Relaxed point defects in B (Pnnm)

Each is one defect in a periodic cell, named by the atoms that it adds and removes. Nearby atoms may have rearranged, and its site needn't be the most stable one. Unless it was free, the lattice is the bulk crystal's, which may come from another functional.

Cd in place of one B atom (B111Cd, charge -1), loosely relaxed in r2SCAN:
112
Lattice="10.0631 0 0 5.0315 -5.5995 -6.9355 5.0315 5.5995 -6.9355" pbc="T T T"
B 16.843 -0.516 -11.877
B 18.368 0.51 -11.876
B 11.805 -0.509 -11.843
B 13.348 0.542 -11.835
B 8.361 -1.222 -11.291
B 13.384 -1.217 -11.272
B 11.76 1.236 -11.268
B 16.794 1.23 -11.299
B 16.878 -1.537 -10.469
B 8.282 1.518 -10.453
B 9.209 -2.68 -10.431
B 14.24 -2.701 -10.409
B 11.828 -1.52 -10.414
B 10.883 -0.043 -10.405
B 14.265 0.044 -10.405
B 15.919 -0.05 -10.439
B 9.228 0.052 -10.427
B 13.326 1.521 -10.386
B 15.951 2.682 -10.384
B 10.904 2.678 -10.345
B 8.356 -1.23 -9.552
B 16.8 1.222 -9.563
B 13.382 -1.238 -9.542
B 11.767 1.222 -9.527
B 6.723 -0.627 -9.067
B 11.806 -0.534 -8.967
B 13.347 0.518 -8.954
B 8.34 0.57 -9.012
B 15.835 -3.363 -8.396
B 10.818 -3.308 -8.395
B 14.298 -2.323 -8.391
B 9.301 -2.249 -8.388
B 10.825 2.291 -8.367
B 15.842 2.337 -8.399
B 9.284 3.331 -8.381
B 14.317 3.359 -8.386
B 5.778 -1.677 -7.911
B 9.232 1.62 -7.855
B 14.274 -4.063 -7.818
B 9.239 -4.014 -7.813
B 10.921 -1.585 -7.8
B 14.244 1.627 -7.808
B 10.86 4.045 -7.81
B 5.833 4.084 -7.813
B 8.397 -5.468 -6.962
B 5.769 -4.33 -6.952
B 10.81 -4.321 -6.961
Cd 6.957 -0.092 -6.958
B 13.456 0.109 -6.955
B 11.751 2.802 -6.955
B 11.731 5.486 -6.988
B 13.432 -5.474 -6.938
B 11.765 -2.879 -6.947
B 6.697 -2.831 -6.948
B 13.399 -2.785 -6.948
B 8.368 -2.726 -6.937
B 9.402 -1.304 -6.904
B 14.365 -1.305 -6.945
B 11.762 -0.12 -6.928
B 10.78 1.255 -6.931
B 5.654 1.485 -6.949
B 6.698 2.826 -6.935
B 8.362 2.879 -6.926
B 13.383 2.888 -6.947
B 9.309 4.341 -6.948
B 14.337 4.342 -6.942
B 6.695 5.507 -6.936
B 9.033 0.249 -6.675
B 14.275 -4.062 -6.088
B 9.242 -4.033 -6.075
B 10.936 -1.612 -6.073
B 14.244 1.624 -6.075
B 5.83 4.084 -6.071
B 10.875 4.065 -6.083
B 5.776 -1.683 -5.981
B 9.315 1.714 -5.996
B 5.776 -3.372 -5.5
B 10.831 -3.336 -5.506
B 4.239 -2.33 -5.502
B 9.304 -2.3 -5.478
B 5.773 2.323 -5.489
B 10.874 2.333 -5.508
B 4.25 3.356 -5.499
B 9.302 3.371 -5.49
B 11.819 -0.532 -4.923
B 8.311 0.495 -4.92
B 13.361 0.524 -4.923
B 6.693 -0.663 -4.817
B 11.774 1.23 -4.36
B 8.342 -1.28 -4.317
B 3.324 -1.236 -4.343
B 6.713 1.226 -4.34
B 4.172 -2.699 -3.504
B 11.829 -1.522 -3.479
B 4.201 0.041 -3.469
B 9.226 0.039 -3.484
B 10.883 -0.047 -3.496
B 3.264 1.522 -3.483
B 8.294 1.505 -3.497
B 5.884 2.687 -3.474
B 10.915 2.688 -3.474
B 9.213 -2.688 -3.43
B 6.796 -1.543 -3.393
B 5.854 -0.055 -3.442
B 3.315 -1.231 -2.609
B 8.366 -1.226 -2.594
B 6.738 1.241 -2.62
B 11.759 1.227 -2.625
B 1.733 -0.518 -2.047
B 6.786 -0.506 -2.002
B 3.275 0.53 -2.043
B 8.312 0.514 -2.036

Cd in place of one B atom (B111Cd, charge +1), loosely relaxed in r2SCAN:
112
Lattice="10.0631 0 0 5.0315 -5.5995 -6.9355 5.0315 5.5995 -6.9355" pbc="T T T"
B 16.838 -0.512 -11.89
B 18.366 0.513 -11.886
B 11.791 -0.513 -11.844
B 13.328 0.535 -11.843
B 8.351 -1.224 -11.3
B 13.37 -1.218 -11.268
B 11.749 1.23 -11.269
B 16.783 1.231 -11.309
B 9.19 -2.682 -10.453
B 16.861 -1.538 -10.481
B 15.901 -0.046 -10.459
B 8.27 1.528 -10.469
B 14.226 -2.687 -10.381
B 11.818 -1.52 -10.411
B 9.221 0.049 -10.438
B 10.871 -0.045 -10.407
B 14.252 0.047 -10.412
B 13.307 1.522 -10.395
B 10.898 2.676 -10.4
B 15.943 2.682 -10.402
B 8.335 -1.217 -9.558
B 16.783 1.223 -9.582
B 13.372 -1.231 -9.537
B 11.752 1.222 -9.528
B 6.685 -0.62 -9.078
B 11.792 -0.528 -8.967
B 13.34 0.517 -8.961
B 8.323 0.577 -9.048
B 15.825 -3.355 -8.395
B 10.816 -3.322 -8.393
B 9.282 -2.259 -8.389
B 14.288 -2.324 -8.391
B 10.809 2.293 -8.393
B 15.835 2.327 -8.41
B 9.291 3.344 -8.392
B 14.305 3.345 -8.387
B 5.768 -1.665 -7.904
B 9.206 1.614 -7.879
B 14.267 -4.06 -7.812
B 9.227 -4.014 -7.818
B 10.899 -1.607 -7.816
B 14.266 1.595 -7.818
B 10.86 4.033 -7.811
B 5.821 4.061 -7.821
B 8.386 -5.474 -6.957
B 10.789 -4.336 -6.96
B 11.75 -2.884 -6.95
Cd 7.119 -0.115 -6.992
B 13.452 0.11 -6.95
B 9.305 4.342 -6.953
B 11.715 5.476 -6.962
B 13.422 -5.474 -6.939
B 5.761 -4.336 -6.947
B 6.685 -2.839 -6.942
B 13.394 -2.78 -6.947
B 8.354 -2.743 -6.93
B 9.399 -1.334 -6.903
B 14.359 -1.302 -6.946
B 11.749 -0.124 -6.913
B 10.761 1.267 -6.927
B 5.683 1.447 -6.945
B 6.703 2.79 -6.937
B 11.727 2.762 -6.941
B 13.388 2.846 -6.941
B 8.365 2.889 -6.938
B 14.325 4.322 -6.94
B 6.686 5.493 -6.935
B 9.279 0.279 -6.647
B 14.268 -4.058 -6.086
B 9.234 -4.036 -6.071
B 10.913 -1.631 -6.057
B 14.268 1.592 -6.064
B 5.819 4.062 -6.065
B 10.868 4.058 -6.087
B 5.774 -1.659 -5.994
B 9.257 1.74 -5.963
B 5.761 -3.358 -5.497
B 10.827 -3.351 -5.508
B 4.232 -2.325 -5.502
B 9.293 -2.322 -5.47
B 5.774 2.319 -5.474
B 10.851 2.346 -5.472
B 4.246 3.342 -5.496
B 9.303 3.397 -5.482
B 11.812 -0.531 -4.92
B 8.317 0.498 -4.875
B 13.355 0.518 -4.918
B 6.684 -0.634 -4.831
B 11.759 1.225 -4.359
B 8.327 -1.253 -4.313
B 3.319 -1.232 -4.345
B 6.715 1.215 -4.333
B 4.16 -2.69 -3.517
B 11.822 -1.526 -3.481
B 10.877 -0.051 -3.49
B 4.195 0.043 -3.466
B 9.226 0.032 -3.463
B 3.248 1.522 -3.484
B 8.288 1.517 -3.473
B 5.877 2.69 -3.457
B 9.196 -2.69 -3.449
B 6.789 -1.542 -3.404
B 5.844 -0.051 -3.437
B 10.902 2.684 -3.448
B 3.307 -1.231 -2.61
B 8.349 -1.23 -2.583
B 6.732 1.232 -2.61
B 11.753 1.224 -2.623
B 1.725 -0.521 -2.045
B 6.776 -0.517 -2
B 3.265 0.528 -2.039
B 8.313 0.516 -2.025

Cd in place of one B atom (B111Cd, charge +3), loosely relaxed in r2SCAN:
112
Lattice="10.0631 0 0 5.0315 -5.5995 -6.9355 5.0315 5.5995 -6.9355" pbc="T T T"
B 16.827 -0.519 -11.864
B 18.361 0.515 -11.869
B 11.787 -0.526 -11.835
B 13.324 0.518 -11.843
B 8.34 -1.235 -11.28
B 13.363 -1.234 -11.263
B 11.746 1.22 -11.269
B 16.785 1.224 -11.29
B 10.898 2.681 -10.458
B 9.182 -2.692 -10.41
B 14.216 -2.681 -10.362
B 11.812 -1.529 -10.398
B 16.856 -1.541 -10.437
B 10.868 -0.051 -10.402
B 9.223 0.035 -10.431
B 14.247 0.042 -10.409
B 15.895 -0.043 -10.433
B 8.272 1.532 -10.438
B 13.299 1.52 -10.406
B 15.932 2.681 -10.448
B 8.34 -1.226 -9.551
B 16.774 1.222 -9.561
B 13.369 -1.229 -9.529
B 11.745 1.226 -9.531
B 6.701 -0.578 -9.027
B 11.795 -0.53 -8.966
B 8.332 0.545 -9.029
B 13.327 0.515 -8.974
B 10.818 -3.353 -8.376
B 15.815 -3.331 -8.383
B 9.285 -2.308 -8.399
B 14.289 -2.307 -8.381
B 10.839 2.333 -8.413
B 15.825 2.303 -8.426
B 14.297 3.343 -8.387
B 9.29 3.354 -8.398
B 5.766 -1.618 -7.865
B 9.244 1.65 -7.903
B 14.266 -4.054 -7.801
B 9.224 -4.038 -7.809
B 10.906 -1.65 -7.822
B 14.213 1.578 -7.828
B 5.815 4.05 -7.82
B 10.865 4.04 -7.808
B 9.564 0.224 -6.972
B 8.383 -5.478 -6.938
B 13.43 -5.461 -6.938
B 5.77 -4.33 -6.935
B 10.787 -4.348 -6.935
B 11.753 -2.902 -6.935
B 6.674 -2.813 -6.935
B 8.344 -2.75 -6.936
B 13.394 -2.776 -6.935
B 9.401 -1.378 -6.937
B 14.335 -1.285 -6.934
B 11.683 -0.174 -6.934
Cd 7.228 -0.067 -6.927
B 13.387 0.104 -6.94
B 10.792 1.331 -6.936
B 5.593 1.498 -6.937
B 6.691 2.753 -6.937
B 8.365 2.84 -6.935
B 11.737 2.773 -6.934
B 13.391 2.862 -6.934
B 9.282 4.319 -6.934
B 14.333 4.31 -6.935
B 6.683 5.482 -6.932
B 11.698 5.453 -6.93
B 14.266 -4.055 -6.066
B 9.223 -4.036 -6.059
B 10.905 -1.649 -6.051
B 5.817 4.048 -6.051
B 10.865 4.037 -6.063
B 5.766 -1.618 -6.007
B 9.239 1.638 -5.967
B 14.214 1.576 -6.041
B 10.821 -3.354 -5.494
B 5.754 -3.334 -5.488
B 4.228 -2.311 -5.488
B 9.288 -2.306 -5.473
B 10.836 2.324 -5.457
B 4.236 3.339 -5.481
B 9.29 3.346 -5.474
B 5.766 2.296 -5.446
B 11.795 -0.527 -4.904
B 13.328 0.516 -4.897
B 6.703 -0.573 -4.84
B 8.332 0.556 -4.839
B 3.304 -1.23 -4.339
B 8.34 -1.222 -4.317
B 6.71 1.224 -4.309
B 11.743 1.224 -4.342
B 4.154 -2.681 -3.515
B 9.182 -2.691 -3.473
B 11.811 -1.529 -3.472
B 10.867 -0.051 -3.467
B 4.184 0.041 -3.461
B 3.236 1.519 -3.464
B 6.793 -1.54 -3.435
B 5.831 -0.043 -3.436
B 9.222 0.037 -3.437
B 8.269 1.534 -3.425
B 5.87 2.681 -3.408
B 10.899 2.679 -3.407
B 3.3 -1.233 -2.605
B 8.339 -1.235 -2.588
B 6.72 1.223 -2.58
B 11.746 1.22 -2.603
B 1.722 -0.528 -2.034
B 6.762 -0.523 -2.005
B 3.258 0.515 -2.028
B 8.296 0.511 -1.999

Cd in place of one B atom (B111Cd, atomic moments summing to 0.7 μB), loosely relaxed in r2SCAN:
112
Lattice="10.0631 0 0 5.0315 -5.5995 -6.9355 5.0315 5.5995 -6.9355" pbc="T T T"
B 16.836 -0.518 -11.885
B 18.361 0.508 -11.891
B 11.794 -0.51 -11.844
B 13.334 0.538 -11.84
B 8.351 -1.224 -11.297
B 13.373 -1.219 -11.271
B 11.752 1.233 -11.268
B 16.782 1.229 -11.314
B 16.867 -1.536 -10.472
B 15.905 -0.047 -10.453
B 8.27 1.525 -10.479
B 9.195 -2.681 -10.438
B 14.232 -2.695 -10.386
B 11.819 -1.52 -10.413
B 10.872 -0.043 -10.408
B 14.254 0.045 -10.411
B 9.219 0.053 -10.441
B 13.312 1.52 -10.39
B 10.894 2.677 -10.381
B 15.944 2.682 -10.397
B 8.343 -1.216 -9.554
B 16.789 1.225 -9.583
B 13.373 -1.235 -9.541
B 11.753 1.223 -9.525
B 6.697 -0.619 -9.076
B 11.794 -0.531 -8.967
B 13.338 0.516 -8.959
B 8.332 0.596 -9.047
B 15.831 -3.353 -8.396
B 10.812 -3.313 -8.395
B 14.294 -2.323 -8.392
B 9.289 -2.246 -8.386
B 10.803 2.284 -8.378
B 15.833 2.33 -8.408
B 9.287 3.326 -8.388
B 14.304 3.347 -8.388
B 5.775 -1.662 -7.902
B 9.19 1.599 -7.873
B 14.273 -4.062 -7.815
B 9.23 -4.013 -7.817
B 10.909 -1.595 -7.804
B 14.257 1.603 -7.814
B 10.858 4.032 -7.809
B 5.82 4.067 -7.818
B 8.389 -5.475 -6.965
B 10.796 -4.333 -6.965
B 11.758 -2.887 -6.951
B 13.399 -2.785 -6.95
Cd 7.075 -0.094 -6.996
B 13.455 0.104 -6.96
B 9.303 4.338 -6.956
B 11.718 5.475 -6.974
B 13.424 -5.477 -6.941
B 5.767 -4.333 -6.95
B 6.691 -2.834 -6.944
B 8.361 -2.734 -6.932
B 9.405 -1.319 -6.889
B 14.363 -1.304 -6.947
B 11.764 -0.126 -6.92
B 10.743 1.236 -6.916
B 5.672 1.455 -6.945
B 6.696 2.802 -6.936
B 11.728 2.763 -6.949
B 8.357 2.885 -6.929
B 13.381 2.854 -6.942
B 14.323 4.326 -6.941
B 6.688 5.495 -6.936
B 9.177 0.264 -6.599
B 14.272 -4.06 -6.09
B 9.233 -4.038 -6.075
B 10.931 -1.63 -6.064
B 14.257 1.596 -6.068
B 5.817 4.067 -6.068
B 10.873 4.058 -6.088
B 5.778 -1.661 -5.995
B 9.272 1.741 -5.961
B 5.766 -3.36 -5.499
B 10.829 -3.347 -5.512
B 4.235 -2.326 -5.505
B 9.298 -2.319 -5.472
B 5.77 2.32 -5.477
B 10.854 2.346 -5.483
B 4.242 3.343 -5.496
B 9.299 3.388 -5.486
B 11.814 -0.533 -4.923
B 8.314 0.493 -4.886
B 13.355 0.52 -4.918
B 6.684 -0.64 -4.83
B 11.764 1.228 -4.359
B 8.329 -1.263 -4.315
B 3.319 -1.234 -4.344
B 6.713 1.217 -4.334
B 4.163 -2.694 -3.518
B 11.823 -1.524 -3.481
B 4.194 0.041 -3.466
B 9.223 0.033 -3.464
B 10.877 -0.049 -3.493
B 3.253 1.522 -3.481
B 8.29 1.51 -3.48
B 5.876 2.688 -3.464
B 10.907 2.688 -3.458
B 9.201 -2.69 -3.445
B 6.786 -1.542 -3.403
B 5.845 -0.053 -3.439
B 3.308 -1.235 -2.608
B 8.349 -1.231 -2.586
B 6.73 1.234 -2.613
B 11.755 1.225 -2.625
B 1.726 -0.521 -2.046
B 6.774 -0.517 -2.003
B 3.267 0.528 -2.04
B 8.307 0.512 -2.026

Cd in place of one B atom (B111Cd, charge +2, atomic moments summing to 0.7 μB), loosely relaxed in r2SCAN:
112
Lattice="10.0631 0 0 5.0315 -5.5995 -6.9355 5.0315 5.5995 -6.9355" pbc="T T T"
B 16.831 -0.512 -11.882
B 18.365 0.52 -11.881
B 11.788 -0.518 -11.847
B 13.326 0.526 -11.848
B 8.346 -1.226 -11.293
B 13.365 -1.223 -11.27
B 11.749 1.225 -11.275
B 16.782 1.228 -11.305
B 16.862 -1.536 -10.462
B 15.897 -0.044 -10.451
B 8.265 1.533 -10.456
B 9.186 -2.684 -10.445
B 14.223 -2.683 -10.372
B 11.815 -1.523 -10.411
B 9.222 0.047 -10.438
B 10.869 -0.046 -10.41
B 14.249 0.045 -10.414
B 13.304 1.52 -10.405
B 10.899 2.677 -10.441
B 15.94 2.68 -10.419
B 8.34 -1.216 -9.559
B 16.776 1.222 -9.576
B 13.369 -1.228 -9.537
B 11.747 1.225 -9.534
B 6.694 -0.597 -9.057
B 11.79 -0.526 -8.97
B 13.333 0.519 -8.971
B 8.321 0.569 -9.039
B 10.821 -3.334 -8.392
B 15.823 -3.336 -8.392
B 9.285 -2.272 -8.394
B 14.292 -2.311 -8.389
B 10.817 2.302 -8.406
B 15.827 2.315 -8.415
B 9.287 3.339 -8.395
B 14.297 3.344 -8.384
B 5.773 -1.63 -7.885
B 9.222 1.607 -7.886
B 14.266 -4.05 -7.811
B 9.228 -4.02 -7.82
B 10.906 -1.627 -7.823
B 14.23 1.595 -7.825
B 10.859 4.03 -7.817
B 5.815 4.055 -7.822
B 8.382 -5.479 -6.957
B 10.787 -4.342 -6.958
B 11.756 -2.896 -6.951
Cd 7.215 -0.069 -6.989
B 9.292 4.33 -6.951
B 11.708 5.468 -6.951
B 13.423 -5.469 -6.942
B 5.762 -4.327 -6.945
B 6.683 -2.824 -6.942
B 13.396 -2.771 -6.945
B 8.353 -2.747 -6.931
B 9.408 -1.363 -6.914
B 14.348 -1.285 -6.945
B 11.709 -0.155 -6.908
B 13.414 0.113 -6.944
B 10.776 1.306 -6.935
B 5.632 1.456 -6.945
B 6.693 2.784 -6.942
B 11.731 2.772 -6.939
B 8.356 2.857 -6.942
B 13.38 2.859 -6.94
B 14.328 4.328 -6.94
B 6.681 5.495 -6.937
B 9.475 0.236 -6.65
B 9.234 -4.041 -6.071
B 14.266 -4.05 -6.081
B 10.917 -1.648 -6.056
B 14.234 1.594 -6.058
B 5.815 4.055 -6.066
B 10.86 4.053 -6.081
B 5.778 -1.629 -6.015
B 9.257 1.715 -5.966
B 10.829 -3.36 -5.506
B 5.758 -3.34 -5.498
B 4.233 -2.313 -5.5
B 9.295 -2.33 -5.47
B 5.768 2.309 -5.474
B 10.849 2.35 -5.465
B 4.239 3.342 -5.498
B 9.295 3.385 -5.481
B 6.706 -0.601 -4.853
B 11.812 -0.53 -4.912
B 8.341 0.502 -4.867
B 13.345 0.52 -4.911
B 11.754 1.227 -4.353
B 3.316 -1.23 -4.344
B 8.338 -1.248 -4.316
B 6.717 1.216 -4.338
B 4.157 -2.686 -3.515
B 9.193 -2.694 -3.464
B 11.82 -1.528 -3.478
B 10.877 -0.051 -3.481
B 4.193 0.044 -3.468
B 9.231 0.027 -3.45
B 3.244 1.522 -3.478
B 8.286 1.522 -3.464
B 6.793 -1.543 -3.431
B 5.842 -0.046 -3.449
B 5.873 2.688 -3.445
B 10.903 2.685 -3.431
B 3.306 -1.232 -2.61
B 8.344 -1.237 -2.588
B 6.732 1.227 -2.609
B 11.752 1.225 -2.617
B 1.725 -0.523 -2.04
B 6.768 -0.523 -2.011
B 3.265 0.524 -2.037
B 8.308 0.516 -2.02
